Relaxed surfaces of BaLu2MnO5 (Pnma)

Miller indices refer to the conventional cell with roughly a = 12.3 Å, b = 5.7 Å, c = 7.1 Å. A slab's termination, or an adsorbate's site, needn't be the most stable one. Unless it was free, the lattice is the bulk crystal's, which may come from another functional.

A (100) slab (4 Ba, 8 Lu, 4 Mn and 20 O atoms), relaxed in r2SCAN+U:
36
Lattice="5.6861 0 0 0 7.037 0 0 0 26.4458" pbc="T T F"
O 0.011 6.037 8.019
O 2.832 6.037 8.019
O 1.422 2.719 8.082
Lu 1.422 0.58 8.31
Ba 4.265 2.958 8.437
Mn 1.422 4.681 8.45
Lu 4.265 6.154 9.578
O 0.013 1.012 9.925
O 2.83 1.012 9.925
O 2.873 4.361 10.376
O 5.656 4.361 10.376
Lu 1.422 2.713 10.745
Mn 4.265 1.315 11.44
Ba 1.422 6.398 11.911
O 4.265 6.409 11.952
Lu 4.265 4.193 12.278
O 0.02 2.388 12.468
O 2.824 2.388 12.468
O 2.862 4.649 13.974
O 5.667 4.649 13.974
Lu 1.422 2.845 14.164
O 1.422 0.628 14.49
Ba 4.265 0.641 14.532
Mn 1.422 5.722 15.002
Lu 4.265 4.325 15.696
O 0.03 2.676 16.066
O 2.813 2.676 16.066
O 2.856 6.026 16.517
O 5.673 6.026 16.517
Lu 1.422 0.884 16.864
Mn 4.265 2.357 17.991
Ba 1.422 4.08 18.006
Lu 4.265 6.458 18.132
O 2.854 1.001 18.422
O 5.675 1.001 18.422
O 4.265 4.319 18.36

A (011) slab (12 Ba, 24 Lu, 12 Mn and 60 O atoms), relaxed in r2SCAN+U:
108
Lattice="9.0472 0 0 0 12.2314 0 0 0 28.544" pbc="T T F"
Mn 3.25 1.558 8.141
Mn 7.774 4.558 8.141
O 1.463 0.933 8.214
O 5.986 5.182 8.214
Ba 8.713 7.875 8.23
Ba 4.189 10.472 8.23
O 6.187 8.711 8.322
O 1.663 9.636 8.322
O 4.958 1.283 8.955
O 0.435 4.833 8.955
O 2.92 6.971 9.182
Lu 5.132 6.996 9.23
Lu 0.608 11.351 9.23
O 7.444 11.377 9.182
O 7.48 2.875 9.269
O 2.956 3.24 9.269
Lu 0.663 2.608 9.426
Lu 5.186 3.507 9.426
Lu 6.793 0.839 10.348
Lu 2.27 5.276 10.348
Lu 2.149 8.625 10.334
Lu 6.673 9.722 10.334
O 4.441 8.918 10.429
O 8.965 9.429 10.429
O 0.042 0.843 10.597
O 4.566 5.273 10.597
O 6.857 7.277 10.614
O 2.334 11.071 10.614
O 1.035 6.884 11.271
O 5.559 11.463 11.271
O 5.656 2.71 11.434
O 1.133 3.405 11.434
Ba 3.266 1.216 11.462
Ba 7.789 4.9 11.462
Mn 8.363 7.954 11.774
Mn 3.84 10.393 11.774
Mn 8.97 1.849 12.364
Mn 4.447 4.267 12.364
O 2.631 8.865 12.653
O 7.155 9.482 12.653
O 7.269 0.794 12.79
O 2.745 5.321 12.79
Ba 5.073 7.381 12.79
Ba 0.549 10.966 12.79
O 1.463 1.265 13.548
O 5.987 4.851 13.548
Lu 1.557 7.023 13.547
Lu 6.08 11.325 13.547
O 8.272 6.891 13.552
O 3.749 11.456 13.552
Lu 6.197 2.509 13.733
O 3.895 2.743 13.717
O 8.419 3.373 13.717
Lu 1.673 3.607 13.733
Lu 7.6 8.624 14.811
O 0.854 8.859 14.826
O 5.378 9.488 14.826
Lu 3.076 9.723 14.811
O 5.524 0.775 14.992
Lu 3.193 0.907 14.997
Lu 7.716 5.209 14.997
O 1.001 5.341 14.992
O 3.286 7.381 14.996
O 7.81 10.966 14.996
Ba 8.724 1.265 15.755
Ba 4.201 4.85 15.755
O 6.528 6.91 15.754
O 2.004 11.437 15.754
O 2.119 2.749 15.89
O 6.642 3.366 15.89
Mn 4.827 7.965 16.179
Mn 0.303 10.383 16.179
Mn 5.434 1.838 16.77
Mn 0.91 4.277 16.77
Ba 1.484 7.332 17.083
O 8.141 8.826 17.11
O 3.617 9.522 17.11
Ba 6.008 11.015 17.083
O 3.714 0.769 17.273
O 8.238 5.347 17.273
O 6.939 1.16 17.93
O 2.416 4.955 17.93
O 4.707 6.958 17.947
O 0.183 11.389 17.947
O 0.308 2.802 18.115
O 4.832 3.314 18.115
Lu 2.6 2.51 18.21
Lu 7.124 3.606 18.21
Lu 7.004 6.955 18.196
Lu 2.48 11.392 18.196
Lu 4.087 8.724 19.118
Lu 8.611 9.623 19.118
Lu 8.665 0.88 19.314
Lu 4.141 5.236 19.314
O 6.318 8.991 19.275
O 1.794 9.356 19.275
O 1.829 0.855 19.362
O 6.353 5.261 19.362
O 8.839 7.399 19.589
O 4.315 10.949 19.589
O 7.61 2.595 20.222
O 3.086 3.521 20.222
Ba 5.084 1.76 20.314
Ba 0.56 4.356 20.314
O 3.287 7.049 20.33
O 7.811 11.298 20.33
Mn 1.499 7.673 20.403
Mn 6.023 10.674 20.403

A (210) slab (12 Ba, 24 Lu, 12 Mn and 60 O atoms), relaxed in r2SCAN+U with the first 40 atoms held:
108
Lattice="7.037 0 0 0 16.7013 0 0 0 27.9932" pbc="T T F"
O 2.377 4.492 11.765
O 1.141 12.843 11.765
O 0.943 0.69 12.064
Ba 0.587 6.964 12.096
O 2.576 9.04 12.064
Ba 2.931 15.315 12.096
O 4.461 1.132 12.516
Ba 6.45 3.208 12.485
O 6.094 9.482 12.516
Ba 4.106 11.558 12.485
O 4.66 5.68 12.816
O 5.896 14.031 12.816
Lu 4.399 7.903 12.968
Lu 6.156 16.253 12.968
O 2.377 2.583 13.818
O 1.141 10.934 13.818
Lu 2.829 4.783 13.949
Lu 0.689 13.133 13.949
Mn 1.342 0.821 14.148
Mn 2.176 9.172 14.148
O 0.588 5.037 14.186
O 2.576 7.084 14.168
O 2.931 13.388 14.186
O 0.943 15.435 14.168
O 6.449 1.263 14.559
Mn 5.695 5.479 14.597
O 6.094 7.567 14.576
O 4.106 9.614 14.559
Mn 4.861 13.83 14.597
O 4.461 15.918 14.576
Lu 4.208 1.518 14.796
Lu 6.348 9.868 14.796
O 4.66 3.718 14.926
O 5.896 12.068 14.926
Lu 0.881 6.748 15.777
Lu 2.638 15.099 15.777
O 2.377 0.62 15.929
O 1.141 8.971 15.929
O 2.576 5.169 16.229
O 0.943 13.519 16.229
Ba 2.829 3.014 8.011
O 0.74 4.452 7.952
Ba 0.689 11.365 8.01
O 2.779 12.803 7.952
O 4.649 4.794 8.346
Ba 6.419 6.694 8.258
O 5.906 13.145 8.346
Ba 4.136 15.044 8.257
O 6.083 1.205 8.634
O 4.472 9.556 8.634
Lu 6.203 3.356 8.952
Lu 4.353 11.707 8.952
O 2.867 0.621 9.689
O 0.651 8.971 9.689
Lu 0.67 0.316 9.918
O 2.358 6.56 9.892
Lu 2.849 8.666 9.918
O 1.161 14.911 9.892
Mn 1.352 4.824 9.967
Mn 2.166 13.174 9.967
O 0.989 2.672 10.13
O 2.53 11.022 10.13
Mn 4.775 0.945 10.258
Mn 5.78 9.296 10.258
O 4.45 3.054 10.461
O 6.464 5.156 10.458
O 6.106 11.405 10.461
O 4.092 13.507 10.458
Lu 4.188 5.417 10.631
Lu 6.368 13.767 10.631
O 4.753 7.592 10.765
O 5.802 15.942 10.765
Lu 2.671 2.319 11.626
Lu 0.848 10.67 11.626
Ba 0.495 3.203 16.201
Ba 3.023 11.554 16.2
O 6.143 5.637 16.69
Ba 4.051 7.68 16.678
O 4.412 13.987 16.69
Ba 6.504 16.031 16.679
O 4.653 1.822 16.991
O 5.903 10.172 16.991
Lu 4.204 4.09 17.217
Lu 6.351 12.44 17.216
O 1.227 7.075 17.924
O 2.292 15.426 17.924
Lu 2.776 0.879 18.019
Lu 0.742 9.229 18.019
O 2.55 3.139 18.39
O 0.969 11.49 18.39
O 0.639 1.179 18.743
O 6.177 3.578 18.671
O 4.252 5.824 18.665
O 2.88 9.53 18.743
O 4.378 11.928 18.671
O 6.304 14.174 18.665
Mn 5.628 1.561 18.811
Lu 6.385 6.131 18.83
Mn 4.927 9.911 18.811
Lu 4.17 14.481 18.83
O 6.077 8.302 19.051
O 4.479 16.652 19.051
Mn 2.429 6.016 19.199
Mn 1.09 14.365 19.198
Lu 0.929 3.18 19.658
Lu 2.59 11.53 19.658
O 0.884 5.238 20.13
O 2.635 13.589 20.13

A (112) slab (16 Ba, 32 Lu, 16 Mn and 80 O atoms), relaxed in r2SCAN+U:
144
Lattice="13.3734 0 0 4.8352 12.5921 0 0 0 27.6948" pbc="T T F"
O 12.378 2.231 8.167
O 9.131 10.616 8.32
O 5.868 2.468 8.371
Mn 10.702 3.133 8.493
O 14.699 10.63 8.525
O 13.401 6.662 8.663
Ba 14.174 3.769 8.826
O 9.104 4.289 8.824
O 5.616 5.864 8.955
Lu 13.728 8.783 9.047
Lu 7.763 2.572 9.136
O 4.848 12.024 9.185
Ba 5.016 0.134 9.266
Mn 10.278 9.385 9.279
Lu 16.705 10.448 9.291
Mn 1.614 0.606 9.399
O 9.755 1.398 9.352
Ba 7.133 9.912 9.413
O 3.005 2.146 9.469
Lu 4.721 3.926 9.487
O 9.139 7.675 9.605
O 15.888 8.314 9.589
Lu 7.706 5.878 9.696
O 12.164 10.165 9.717
Lu 13.743 11.977 9.924
Lu 12.025 1.15 10
Ba 11.229 6.03 10.007
O 3.085 5.419 10.139
Mn 14.726 6.531 10.176
Lu 4.41 7.173 10.15
O 11.731 3.43 10.457
O 6.845 3.945 10.506
O 7.399 0.999 10.696
O 4.672 9.45 10.711
O 15.863 11.735 10.695
O 0.666 1.707 10.921
O 7.574 12.165 10.85
O 6.703 7.36 11.024
O 13.494 8.097 11.143
O 9.781 9.919 11.31
Mn 6.03 2.407 11.634
O 14.009 5.192 11.607
O 8.869 5.688 11.599
Lu 2.89 1.723 11.702
O 4.301 3.498 11.679
Lu 8.766 8.039 11.848
Ba 9.527 3.078 11.94
Lu 11.937 9.616 11.986
O 13.398 11.363 12.033
O 4.995 0.734 12.318
Lu 13.032 3.268 12.304
O 4.197 6.953 12.331
Mn 5.635 8.584 12.301
O 11.703 1.373 12.44
Lu 2.839 5.072 12.413
Ba 15.581 9.154 12.416
Ba 5.194 11.746 12.362
O 10.98 7.595 12.456
Mn 15.159 12.394 12.502
O 7.371 9.598 12.721
Lu 8.81 11.321 12.721
Lu 7.207 0.312 12.987
Ba 6.504 5.307 12.989
Lu 12.992 6.63 12.964
O 1.882 3.168 13.08
O 11.654 4.823 13.117
O 7.083 2.609 13.336
Mn 9.927 5.91 13.292
O 11.04 11.027 13.541
O 2.523 0.303 13.613
O 15.204 6.677 13.772
O 13.136 8.846 13.808
O 9.278 0.938 13.923
O 16.181 11.362 13.887
O 8.586 7.312 14.081
O 4.904 9.181 14.153
Mn 1.182 1.706 14.402
O 4.026 5.007 14.358
O 12.828 2.793 14.577
O 9.227 4.448 14.614
Lu 11.49 0.986 14.73
Ba 4.605 2.309 14.707
Lu 3.902 7.304 14.708
Lu 7.134 8.887 14.973
O 8.573 10.609 14.973
O 0.129 0.021 15.239
Mn 14.158 7.813 15.193
Lu 8.27 2.544 15.281
O 12.779 6.243 15.254
Ba 10.75 8.462 15.334
Ba 13.737 11.054 15.279
O 6.912 0.663 15.363
Lu 11.45 4.348 15.391
O 6.114 6.882 15.376
Mn 10.309 11.624 15.393
O 15.919 8.845 15.661
Lu 17.38 10.591 15.708
Ba 14.955 4.538 15.755
Lu 7.178 12.169 15.846
O 6.808 4.118 16.016
Lu 8.219 5.893 15.993
O 2.24 1.928 16.095
O 10.473 2.424 16.088
Mn 5.079 5.209 16.06
O 6.163 10.289 16.384
O 15.823 12.11 16.552
O 4.406 0.255 16.67
O 10.443 5.908 16.773
O 8.37 8.043 16.844
O 3.71 6.617 16.999
O 13.454 8.473 16.999
O 11.273 10.758 16.983
O 4.264 3.671 17.189
O 12.751 4.186 17.237
Lu 6.7 0.443 17.544
Mn 9.757 1.085 17.518
O 8.024 2.197 17.556
Ba 13.254 1.586 17.688
Lu 12.457 6.466 17.695
Lu 15.575 8.231 17.77
Lu 3.403 1.738 17.998
O 17.154 10.043 17.977
O 13.43 11.894 18.106
O 6.805 12.533 18.089
Lu 6.388 3.69 18.207
O 8.103 5.471 18.225
O 14.728 6.218 18.341
Mn 9.495 7.01 18.295
Ba 8.811 10.296 18.282
Ba 6.093 7.482 18.429
Lu 12.613 9.76 18.403
Mn 5.667 10.823 18.415
O 11.096 8.184 18.51
Lu 3.346 5.044 18.559
Lu 15.589 11.425 18.648
O 5.493 1.752 18.739
O 2.005 3.327 18.87
Ba 10.308 3.847 18.87
O 11.082 0.954 19.031
Mn 13.78 4.483 19.201
O 14.618 9.578 19.169
O 5.241 5.148 19.324
O 6.813 9.592 19.374
O 12.105 5.385 19.528

A (010) slab (8 Ba, 16 Lu, 8 Mn and 40 O atoms), relaxed in r2SCAN+U:
72
Lattice="7.037 0 0 0 12.2314 0 0 0 27.1422" pbc="T T F"
O 0.085 5.196 8.343
O 3.428 11.312 8.343
O 4.077 2.435 8.356
O 6.475 8.551 8.357
Ba 4.589 4.841 8.771
Ba 5.96 10.957 8.768
O 0.676 1.5 9.081
O 2.838 7.616 9.081
Mn 5.742 1.848 9.168
Mn 4.809 7.963 9.169
Lu 2.854 0.935 9.319
Lu 0.661 7.051 9.319
Lu 0.897 3.712 9.563
Lu 2.617 9.827 9.563
O 6.089 3.43 10.585
O 4.462 9.547 10.584
O 4.77 0.783 10.652
O 5.781 6.899 10.653
O 2.508 2.723 10.843
O 1.007 8.839 10.844
O 1.213 5.447 10.878
O 2.301 11.563 10.878
Ba 0.548 1.184 12.099
Lu 4.407 2.558 12.083
Ba 2.967 7.299 12.099
Lu 6.144 8.674 12.083
O 4.131 4.842 12.22
Lu 6.321 5.241 12.17
O 6.421 10.958 12.221
Lu 4.231 11.356 12.169
Mn 2.2 4.258 12.268
Mn 1.315 10.373 12.268
O 6.172 3.328 13.421
O 4.379 9.443 13.42
O 4.627 0.826 13.456
O 5.925 6.942 13.456
O 2.653 2.788 13.721
O 1.108 5.29 13.686
O 0.861 8.904 13.722
O 2.407 11.406 13.686
O 0.613 1.274 14.922
Mn 5.718 1.858 14.874
O 2.902 7.389 14.921
Mn 4.833 7.974 14.874
Lu 2.803 0.875 14.972
Ba 4.067 4.932 15.043
Lu 0.712 6.991 14.973
Ba 6.485 11.048 15.043
Lu 0.889 3.558 15.059
Lu 2.626 9.673 15.059
O 4.732 0.669 16.264
O 6.027 3.392 16.299
O 5.82 6.784 16.264
O 4.525 9.509 16.298
O 1.251 5.333 16.49
O 2.263 11.448 16.49
O 2.571 2.685 16.558
O 0.943 8.8 16.558
Lu 4.416 2.404 17.58
Lu 6.135 8.52 17.58
Lu 6.372 5.181 17.823
Lu 4.179 11.297 17.823
Mn 2.223 4.268 17.974
Mn 1.291 10.384 17.974
O 4.195 4.615 18.061
O 6.356 10.731 18.061
Ba 1.071 1.275 18.371
Ba 2.442 7.39 18.374
O 3.604 0.919 18.799
O 0.558 3.681 18.786
O 6.946 7.035 18.8
O 2.956 9.796 18.785

A (211) slab (12 Ba, 24 Lu, 12 Mn and 60 O atoms), relaxed in r2SCAN+U:
108
Lattice="9.0472 0 0 -1.8999 15.0947 0 0 0 27.4714" pbc="T T F"
O 1.379 4.292 8.014
Mn 2.986 3.343 8.294
O 4.946 3.163 8.364
Ba -1.041 8.382 8.608
O 7.844 5.554 8.664
Lu 5.673 5.141 8.753
O 3.736 6.074 8.979
O 1.948 8.242 9.106
Lu 1.568 6.046 9.217
Lu 4.189 8.268 9.294
O 5.68 9.891 9.369
Ba -0.342 3.201 9.453
Mn 7.028 11.391 9.627
O 4.304 12.468 9.703
O 2.605 2.08 9.945
O -0.855 13.174 9.944
O 5.958 7.152 9.96
Lu 4.95 2.122 10.294
O -0.45 10.111 10.307
O 4.471 0.024 10.363
Lu 0.39 14.933 10.415
O 6.133 4.272 10.598
Ba 5.717 14.226 10.554
Mn 7.466 6.01 10.678
Mn 2.7 13.116 10.767
O 1.75 4.83 10.931
O 0.088 7.163 10.861
Lu 1.366 9.033 11.138
O 3.697 8.824 11.212
Lu 4.417 10.995 11.182
O 6.85 1.65 11.301
O 2.073 11.179 11.399
O 6.561 11.626 11.667
O 1 0.813 11.775
Lu -0.158 11.844 11.773
Ba 4.141 5.818 11.903
Lu 2.037 2.83 12.007
Ba 6.865 8.826 12.149
O 0.927 13.774 12.131
O 4.348 2.927 12.197
O 4.117 12.978 12.409
O -0.114 3.447 12.496
Mn 8.302 1.377 12.713
Lu 6.662 3.636 12.714
Lu 0.612 5.732 12.664
O 7.33 5.777 12.711
O 1.859 7.569 13.026
O 0.206 9.903 13.109
Ba 5.028 0.216 13.323
Mn 3.569 8.727 13.274
O 4.837 10.39 13.489
O 2.311 4.575 13.622
O 6.354 14.634 13.635
Lu 5.865 12.453 13.716
O 5.062 7.472 13.849
O -0.88 12.51 13.835
Lu -0.391 14.691 13.753
O 2.536 1.659 13.981
Ba 2.344 11.833 14.145
Mn 3.805 3.321 14.197
O 7.167 2.146 14.362
O 5.515 4.479 14.447
O 0.042 6.271 14.76
Lu 6.761 6.317 14.807
Lu 0.711 8.412 14.757
Mn -0.929 10.671 14.758
O 7.487 8.601 14.975
O 1.356 14.165 15.059
Ba 0.506 3.222 15.319
O 3.026 9.123 15.274
O 4.546 13.37 15.338
Lu 5.337 9.22 15.463
Ba 3.232 6.23 15.566
Lu 7.53 0.205 15.696
O 6.372 11.237 15.694
O 0.812 0.422 15.803
O 5.301 0.869 16.07
O 0.523 10.397 16.17
Lu 2.954 1.052 16.29
Lu 6.007 3.015 16.333
O 3.675 3.224 16.258
O 5.624 7.22 16.54
O 7.284 4.887 16.613
Mn 2.775 14.027 16.7
Mn -0.093 6.039 16.795
O 1.243 7.775 16.871
Ba -0.243 12.917 16.916
O 2.902 12.025 17.105
Lu 5.083 12.211 17.055
O 7.823 1.938 17.163
Lu 2.423 9.927 17.176
O 1.412 4.893 17.514
O 4.769 9.97 17.526
O 6.328 13.971 17.526
Mn 0.343 0.657 17.843
O 1.173 14.672 17.766
Ba 7.714 8.847 18.016
O 1.694 2.154 18.101
Lu 3.183 3.779 18.176
Lu 5.803 6.002 18.252
O 5.424 3.805 18.364
O 3.637 5.972 18.488
Lu 1.702 6.908 18.718
O -0.466 6.501 18.808
Ba 8.414 3.667 18.861
O 2.429 8.886 19.106
Mn 4.389 8.708 19.178
O 5.993 7.755 19.456
